Relaxed point defects in GaAl3P2As2 (C2)

Each is one defect in a periodic cell, named by the atoms that it adds and removes. Nearby atoms may have rearranged, and its site needn't be the most stable one. Unless it was free, the lattice is the bulk crystal's, which may come from another functional.

Si in place of one P atom (Al36As24Ga12P23Si, charge -1), relaxed in r2SCAN:
96
Lattice="-8.7209 8.3607 4.9856 8.7209 8.3607 -4.9856 -7.4705 -5.5738 -9.9658" pbc="T T T"
Al -0.004 5.512 -12.476
As -1.885 1.383 -11.83
Al -3.763 0.001 -11.151
Al -3.752 5.569 -11.152
P -5.598 1.413 -10.6
Si 0.633 4.188 -10.593
P -5.596 6.96 -10.604
Ga -7.481 -5.509 -9.95
Ga -7.455 0.08 -9.97
Ga -1.223 2.881 -9.973
P -3.115 -1.391 -9.337
P -3.135 4.176 -9.337
Al -4.956 -2.783 -8.77
Al -4.961 2.801 -8.779
Al 1.287 5.588 -8.773
Al -4.951 8.354 -8.794
As -6.852 -1.378 -8.115
As -0.639 1.382 -8.092
As -6.862 4.185 -8.093
As -0.614 6.987 -8.076
As -6.831 9.734 -8.107
Al -2.485 -0.07 -7.463
Al -8.724 2.724 -7.469
Al -2.485 5.516 -7.492
Al -8.723 8.315 -7.475
Al 3.754 8.308 -7.475
Al -2.477 11.09 -7.481
As -10.604 -1.377 -6.873
As -4.367 1.391 -6.864
As -4.359 6.969 -6.857
As -10.594 4.182 -6.848
As 1.872 4.19 -6.834
Al -6.257 -0.009 -6.172
Al -12.491 2.791 -6.162
Al -0.025 2.786 -6.186
Al -6.259 5.585 -6.173
Al -0.035 8.376 -6.165
Al -6.248 11.136 -6.167
P -8.095 1.391 -5.607
P -14.329 4.179 -5.596
P -1.861 4.187 -5.621
P -8.095 6.979 -5.608
P 4.362 6.973 -5.603
P -1.866 9.769 -5.597
Ga -3.754 -2.731 -4.986
Ga -9.963 0.049 -4.984
Ga -3.73 2.854 -5.004
Ga -9.962 5.649 -4.98
Ga 2.5 5.628 -4.971
Ga -3.727 8.418 -4.975
P -11.83 1.393 -4.36
P 0.614 1.401 -4.36
P -5.6 4.185 -4.369
P 0.627 6.973 -4.362
P -5.585 9.734 -4.357
P -5.591 -1.367 -4.345
Al -1.217 -0.002 -3.802
Al -7.435 2.788 -3.803
Al -1.205 5.569 -3.803
Al -7.45 8.38 -3.795
Al 5.025 8.357 -3.79
Al -1.221 11.162 -3.79
As -3.105 1.406 -3.127
As -9.323 4.182 -3.115
As 3.114 4.171 -3.097
As -3.095 6.959 -3.109
As 3.126 9.758 -3.121
As -3.119 12.544 -3.106
Al 1.243 2.716 -2.486
Al -4.979 5.514 -2.498
Al 1.253 8.308 -2.501
Al -4.995 11.087 -2.497
Al 1.242 13.875 -2.493
As -6.85 1.398 -1.871
As -13.064 4.168 -1.88
As -0.62 4.187 -1.871
As -6.851 6.971 -1.875
As -0.625 9.758 -1.872
Al -2.52 2.793 -1.203
Al -8.748 5.581 -1.187
Al -2.522 8.367 -1.186
Al -2.525 13.94 -1.185
P -4.357 4.192 -0.628
P -10.597 6.954 -0.613
P -4.362 9.759 -0.627
Ga -6.222 2.857 -0.002
Ga -6.238 8.437 -0.002
Ga -0.004 11.223 0
P -1.886 1.404 0.592
P -8.097 4.185 0.622
P -1.87 6.975 0.621
P -1.877 12.546 0.626
Al -3.719 5.59 1.187
Al -3.712 11.148 1.189
As -5.614 6.981 1.868
As -9.35 6.971 3.115

Si in place of one P atom (Al36As24Ga12P23Si, charge +1), relaxed in r2SCAN:
96
Lattice="-8.7209 8.3607 4.9856 8.7209 8.3607 -4.9856 -7.4705 -5.5738 -9.9658" pbc="T T T"
As -1.86 1.379 -11.843
Al -3.729 5.559 -11.156
Al -3.764 -0.001 -11.146
P -5.575 1.43 -10.608
Si 0.588 4.275 -10.578
P -5.585 6.948 -10.603
Ga -1.191 2.766 -9.936
P -3.115 -1.389 -9.336
P -3.066 4.179 -9.34
P -3.129 9.761 -9.342
Al -4.968 -2.771 -8.798
Al -4.929 2.79 -8.78
Al -4.937 8.332 -8.801
Al 1.277 5.645 -8.724
As -6.828 -1.323 -8.134
As -6.83 4.186 -8.099
As -0.644 7.025 -8.052
As -6.863 9.717 -8.138
As -0.631 1.352 -8.048
Al -8.665 -2.819 -7.58
Al -8.711 2.737 -7.48
Al -2.474 5.512 -7.471
Al -8.732 8.263 -7.48
Al 3.747 8.335 -7.454
Al -2.519 11.08 -7.47
Al -2.51 -0.089 -7.446
As -4.358 1.402 -6.854
As -10.59 4.186 -6.857
As -4.37 6.967 -6.855
As -10.569 -1.381 -6.847
As 1.86 4.204 -6.822
As -4.422 12.576 -6.84
Al -6.26 0.022 -6.163
Al -12.483 2.795 -6.175
Al -0.03 2.794 -6.157
Al -6.261 5.571 -6.166
Al -6.247 11.043 -6.223
Al -0.036 8.408 -6.144
P -8.098 1.415 -5.605
P -14.328 4.184 -5.608
P -1.869 4.192 -5.602
P -8.103 6.959 -5.602
P 4.364 6.982 -5.599
P -1.896 9.787 -5.589
Ga -9.949 0.079 -4.977
Ga -3.744 2.862 -4.99
Ga -9.977 5.634 -4.98
Ga 2.494 5.661 -4.963
Ga -3.733 8.415 -4.99
Ga -3.77 -2.715 -4.948
P -5.618 4.185 -4.354
P 0.621 6.997 -4.356
P 0.618 12.544 -4.355
P -5.6 -1.338 -4.332
P 0.618 1.392 -4.35
P -5.634 9.746 -4.347
Al -1.222 -0.004 -3.794
Al -7.458 2.796 -3.785
Al -1.21 5.596 -3.808
Al -7.46 8.334 -3.78
Al 5.027 8.372 -3.792
Al -1.228 11.17 -3.78
As -3.104 1.413 -3.125
As -9.371 4.185 -3.1
As 3.118 4.186 -3.108
As -3.121 6.972 -3.108
As 3.134 9.768 -3.122
As -3.13 12.546 -3.096
Al 1.243 2.731 -2.493
Al -4.986 5.51 -2.49
Al 1.257 8.326 -2.499
Al -5.006 11.101 -2.489
Al 1.253 13.864 -2.493
As -6.857 1.421 -1.855
As -0.617 4.21 -1.882
As -6.864 6.95 -1.855
As -0.627 9.76 -1.876
As -0.626 15.315 -1.881
Al -2.513 2.809 -1.214
Al -8.767 5.569 -1.171
Al -2.529 8.382 -1.195
Al -2.527 13.941 -1.178
P -4.349 4.195 -0.62
P -10.611 6.951 -0.601
P -4.38 9.759 -0.628
Ga -0.003 0.06 -0.029
Ga -6.221 2.876 0.009
Ga 0.018 5.691 -0.034
Ga -6.236 8.424 0
Ga 0.007 11.203 -0.007
P -1.869 1.399 0.571
P -1.861 6.994 0.613
P -1.871 12.526 0.613
Al -3.687 5.593 1.176
Al -3.716 11.147 1.18
As -5.6 6.963 1.877

Si in place of one P atom (Al36As24Ga12P23Si, atomic moments summing to 0.5 μB), loosely relaxed in r2SCAN:
96
Lattice="-8.7209 8.3607 4.9856 8.7209 8.3607 -4.9856 -7.4705 -5.5738 -9.9658" pbc="T T T"
As -1.893 1.406 -11.821
Al -3.777 5.581 -11.151
Al -3.768 0.005 -11.143
P -5.61 1.402 -10.602
Si 0.555 4.195 -10.613
P -5.611 6.985 -10.579
Ga -7.479 5.651 -9.957
Ga -1.288 2.89 -9.936
P -3.111 -1.388 -9.335
P -3.186 4.184 -9.328
Al -4.95 -2.775 -8.784
Al -4.995 2.787 -8.774
Al -4.952 8.38 -8.77
Al 1.364 5.543 -8.726
As -6.847 -1.38 -8.122
As -0.646 1.393 -8.088
As -6.875 4.186 -8.086
As -0.606 6.934 -8.119
As -6.857 9.792 -8.069
Al -8.728 -2.844 -7.557
Al -2.497 -0.065 -7.461
Al -8.734 2.721 -7.468
Al -2.5 5.504 -7.486
Al -8.732 8.325 -7.451
Al 3.753 8.303 -7.471
Al -2.452 11.084 -7.487
As -10.607 -1.389 -6.871
As -4.381 1.386 -6.86
As -4.364 6.976 -6.853
As -10.597 4.181 -6.84
As 1.887 4.16 -6.803
Al -6.266 -0.012 -6.175
Al -12.49 2.787 -6.163
Al -0.039 2.781 -6.171
Al -6.263 5.582 -6.17
Al -0.016 8.349 -6.185
Al -6.15 11.168 -6.148
P -8.096 1.388 -5.606
P -14.326 4.184 -5.599
P -1.872 4.185 -5.614
P -8.094 6.982 -5.6
P 4.361 6.969 -5.601
P -1.855 9.749 -5.615
Ga -3.704 -2.717 -4.97
Ga -9.955 0.043 -4.995
Ga -3.744 2.851 -5.006
Ga -9.963 5.648 -4.978
Ga 2.506 5.637 -4.954
Ga -3.72 8.419 -4.982
P -5.578 -1.388 -4.356
P -11.823 1.391 -4.358
P 0.62 1.399 -4.355
P -5.602 4.188 -4.366
P 0.626 6.967 -4.367
P -5.588 9.755 -4.34
Al -1.213 0.006 -3.787
Al -7.432 2.787 -3.803
Al -1.212 5.575 -3.806
Al -7.459 8.384 -3.792
Al 5.008 8.366 -3.791
Al -1.207 11.144 -3.799
As -3.115 1.401 -3.137
As -9.314 4.189 -3.116
As 3.117 4.176 -3.092
As -3.101 6.968 -3.109
As 3.113 9.763 -3.117
As -3.098 12.537 -3.104
Al 1.24 2.725 -2.488
Al -4.986 5.523 -2.501
Al 1.243 8.307 -2.501
Al -4.963 11.08 -2.469
Al 1.241 13.875 -2.489
As -6.848 1.389 -1.878
As -13.022 4.202 -1.879
As -0.63 4.185 -1.878
As -6.85 6.986 -1.872
As -0.624 9.762 -1.866
As -0.627 15.329 -1.863
Al -2.537 2.801 -1.226
Al -8.736 5.584 -1.185
Al -2.514 8.364 -1.182
Al -2.521 13.94 -1.178
P -4.371 4.189 -0.638
P -10.571 6.973 -0.611
P -4.347 9.755 -0.604
Ga -0.011 0.079 0.001
Ga -6.23 2.854 -0.004
Ga 0 5.652 -0.016
Ga -6.231 8.436 0.006
P -1.898 1.4 0.563
P -8.097 4.185 0.624
P -1.876 6.965 0.625
P -1.871 12.56 0.64
Al -3.725 5.582 1.175
Al -3.705 11.156 1.205
As -5.613 6.972 1.873

Si in place of one P atom (Al36As24Ga12P23Si, charge +2, atomic moments summing to 0.5 μB), relaxed in r2SCAN:
96
Lattice="-8.7209 8.3607 4.9856 8.7209 8.3607 -4.9856 -7.4705 -5.5738 -9.9658" pbc="T T T"
As -1.861 1.399 -11.863
Al -3.779 5.579 -11.167
Al -3.778 0.007 -11.133
P -5.6 1.414 -10.602
Si 0.606 4.221 -10.601
P -5.608 6.976 -10.597
Ga -1.328 2.814 -9.939
P -3.094 -1.376 -9.342
P -3.138 4.207 -9.336
Al -4.948 -2.77 -8.796
Al -4.979 2.786 -8.775
Al -4.932 8.352 -8.794
Al 1.328 5.62 -8.685
As -6.836 -1.363 -8.112
As -0.607 1.401 -8.08
As -6.854 4.197 -8.1
As -0.627 6.984 -8.099
As -6.852 9.763 -8.109
Al -8.757 -2.805 -7.587
Al -2.506 -0.069 -7.456
Al -8.718 2.735 -7.475
Al -2.489 5.521 -7.462
Al -8.709 8.284 -7.474
Al 3.744 8.323 -7.469
Al -2.469 11.075 -7.478
As -10.61 -1.37 -6.851
As -4.36 1.405 -6.862
As -10.585 4.191 -6.847
As 1.885 4.175 -6.804
As -4.369 6.982 -6.849
Al -6.266 0.015 -6.166
Al -12.474 2.793 -6.174
Al -6.262 5.581 -6.174
Al -0.016 8.382 -6.161
Al -6.151 11.086 -6.182
Al -0.035 2.8 -6.143
P -8.092 1.411 -5.608
P -14.311 4.189 -5.605
P -1.877 4.186 -5.607
P -8.094 6.977 -5.603
P 4.361 6.979 -5.617
P -1.861 9.771 -5.601
Ga -3.715 -2.713 -4.959
Ga -9.949 0.084 -4.988
Ga -3.754 2.868 -4.989
Ga -9.953 5.639 -4.979
Ga 2.5 5.672 -4.951
Ga -3.701 8.414 -4.985
P -5.578 -1.369 -4.363
P -11.834 1.403 -4.356
P -5.615 4.196 -4.364
P 0.618 6.981 -4.362
P 0.635 1.406 -4.347
P -5.585 9.744 -4.331
Al -1.207 0.013 -3.793
Al -7.444 2.799 -3.798
Al -1.216 5.585 -3.808
Al -7.44 8.354 -3.794
Al 4.998 8.383 -3.815
Al -1.206 11.162 -3.792
As -3.108 1.407 -3.138
As -9.338 4.194 -3.102
As 3.133 4.195 -3.109
As -3.107 6.97 -3.101
As 3.11 9.768 -3.133
As -3.098 12.554 -3.097
Al 1.255 2.733 -2.482
Al -4.985 5.519 -2.501
Al 1.24 8.317 -2.499
Al -4.959 11.096 -2.478
Al 1.248 13.878 -2.498
As -6.851 1.409 -1.873
As -13.061 4.22 -1.87
As -0.619 4.193 -1.885
As -6.851 6.974 -1.863
As -0.626 9.764 -1.873
Al -2.534 2.811 -1.226
Al -8.743 5.582 -1.178
Al -2.517 8.378 -1.189
Al -2.513 13.951 -1.177
P -4.36 4.195 -0.632
P -10.575 6.978 -0.612
P -4.354 9.765 -0.614
Ga 0.011 0.077 -0.025
Ga -6.234 2.878 -0.004
Ga -0.014 5.664 -0.026
Ga -6.22 8.439 -0.005
Ga -0.003 11.22 -0.009
P -1.881 1.394 0.56
P -8.098 4.194 0.626
P -1.868 6.986 0.622
P -1.868 12.55 0.622
Al -3.71 5.597 1.163
Al -3.696 11.153 1.192
As -5.606 6.978 1.87
As -9.343 6.976 3.109
